Relaxed crystal structures

K2Se (Fm-3m), relaxed in PBE:
{"group": "Fm-3m", "cell": {"a": 7.746}, "sites": [["K", "8c", 0.25, 0.25, 0.25], ["Se", "4a", 0, 0, 0]]}

KSe (P-62m), relaxed in PBE:
{"group": "P-62m", "cell": {"a": 9.024, "c": 6.087}, "sites": [["K", "3f", 0.3159, 0, 0], ["K", "3g", 0.6502, 0, 0.5], ["Se", "2e", 0, 0, 0.3001], ["Se", "4h", "1/3", "2/3", 0.2011]]}

K3AuSe2 (R-3c), relaxed in PBE:
{"group": "R-3c", "cell": {"a": 9.048, "c": 18.342}, "sites": [["K", "18e", 0.2908, 0, 0.25], ["Au", "6b", 0, 0, 0], ["Se", "12c", 0, 0, 0.1337]]}

KAgSe (P4/nmm), relaxed in PBE:
{"group": "P4/nmm", "origin": 2, "cell": {"a": 4.559, "c": 7.759}, "sites": [["Ag", "2a", 0.75, 0.25, 0], ["Se", "2c", 0.25, 0.25, 0.215], ["K", "2c", 0.25, 0.25, 0.6627]]}

CsK3Se (Pm-3m), relaxed in PBE:
{"group": "Pm-3m", "cell": {"a": 6.659}, "sites": [["Cs", "1a", 0, 0, 0], ["Se", "1b", 0.5, 0.5, 0.5], ["K", "3c", 0, 0.5, 0.5]]}

K3NaSe (Pm-3m), relaxed in PBE:
{"group": "Pm-3m", "cell": {"a": 6.414}, "sites": [["Na", "1a", 0, 0, 0], ["Se", "1b", 0.5, 0.5, 0.5], ["K", "3c", 0, 0.5, 0.5]]}

CsKSe (Imma), relaxed in PBE:
{"group": "Imma", "cell": {"a": 6.175, "b": 6.927, "c": 17.353}, "sites": [["Se", "4e", 0, 0.25, 0.3714], ["K", "4e", 0, 0.25, 0.1836], ["Cs", "4e", 0, 0.25, 0.5751]]}

CsKSe (P4/nmm), relaxed in PBE:
{"group": "P4/nmm", "origin": 2, "cell": {"a": 5.743, "c": 8.126}, "sites": [["Cs", "2a", 0.75, 0.25, 0], ["K", "2b", 0.75, 0.25, 0.5], ["Se", "2c", 0.25, 0.25, 0.2747]]}

Cs2Se (P42/mnm), relaxed in PBE:
{"group": "P4_2/mnm", "cell": {"a": 8.092, "c": 5.698}, "sites": [["Se", "2a", 0, 0, 0], ["Cs", "4f", 0.3125, 0.3125, 0]]}

Cs5K5Te2Se3 (I-4m2), relaxed in PBE:
{"group": "I-4m2", "cell": {"a": 5.886, "c": 41.751}, "sites": [["K", "2a", 0, 0, 0], ["Cs", "2b", 0, 0, 0.5], ["Te", "4f", 0, 0.5, 0.0541], ["K", "4e", 0, 0, 0.1018], ["K", "4e", 0, 0, 0.3978], ["Se", "4f", 0, 0.5, 0.6456], ["Cs", "4e", 0, 0, 0.1982], ["Cs", "4e", 0, 0, 0.3017], ["Se", "2c", 0, 0.5, 0.25]]}

K2MnSe2 (Ibam), relaxed in PBE:
{"group": "Ibam", "cell": {"a": 7.214, "b": 13.315, "c": 6.322}, "sites": [["Mn", "4a", 0, 0, 0.25], ["Se", "8j", 0.1939, 0.1043, 0], ["K", "8j", 0.1646, 0.3548, 0]]}

CsKSe (R-3m), relaxed in PBE:
{"group": "R-3m", "cell": {"a": 5.709, "c": 28.753}, "sites": [["Se", "6c", 0, 0, 0.243], ["K", "6c", 0, 0, 0.1284], ["Cs", "6c", 0, 0, 0.3766]]}

Cs5K5Te2Se3 (R3m), relaxed in PBE:
{"group": "R3m", "cell": {"a": 5.866, "c": 73.707}, "sites": [["Se", "3a", 0, 0, 0], ["Cs", "3a", 0, 0, 0.0513], ["K", "3a", 0, 0, 0.9555], ["Te", "3a", 0, 0, 0.4059], ["Cs", "3a", 0, 0, 0.3507], ["Cs", "3a", 0, 0, 0.4614], ["Te", "3a", 0, 0, 0.816], ["Cs", "3a", 0, 0, 0.7606], ["K", "3a", 0, 0, 0.869], ["Se", "3a", 0, 0, 0.2174], ["Cs", "3a", 0, 0, 0.1691], ["K", "3a", 0, 0, 0.2619], ["Se", "3a", 0, 0, 0.6086], ["K", "3a", 0, 0, 0.5644], ["K", "3a", 0, 0, 0.6526]]}

CsK3Se (P63/mmc), relaxed in PBE:
{"group": "P6_3/mmc", "cell": {"a": 9.724, "c": 8.696}, "sites": [["Se", "2a", 0, 0, 0], ["K", "6h", 0.139, 0.278, 0.25], ["Cs", "2d", "1/3", "2/3", 0.75]]}
